Relaxed surfaces of SbGa2O5 (Cmcm)

Miller indices refer to the conventional cell with roughly a = 3.8 Å, b = 10.0 Å, c = 10.2 Å. A slab's termination, or an adsorbate's site, needn't be the most stable one. Unless it was free, the lattice is the bulk crystal's, which may come from another functional.

A (001) slab (4 Ga, 10 O and 2 Sb atoms), relaxed in r2SCAN+rVV10 with the first 6 atoms held:
16
Lattice="3.8355 0 0 1.9178 4.8529 0 0 0 23.3829" pbc="T T F"
Ga 1.918 3.483 10.292
O 3.836 3.014 10.4
O 3.836 0.395 10.972
Sb 3.836 1.764 12.411
O 1.918 2.475 12.411
O 3.836 0.395 13.849
Sb 1.918 2.977 7.215
O 3.836 2.229 7.494
O 1.918 4.389 8.591
O 1.918 1.832 9.046
Ga 3.836 1.345 9.227
O 3.836 3.046 13.985
Ga 1.918 3.495 14.736
O 1.918 1.808 15.5
Ga 3.836 1.269 15.586
O 1.918 4.473 16.265
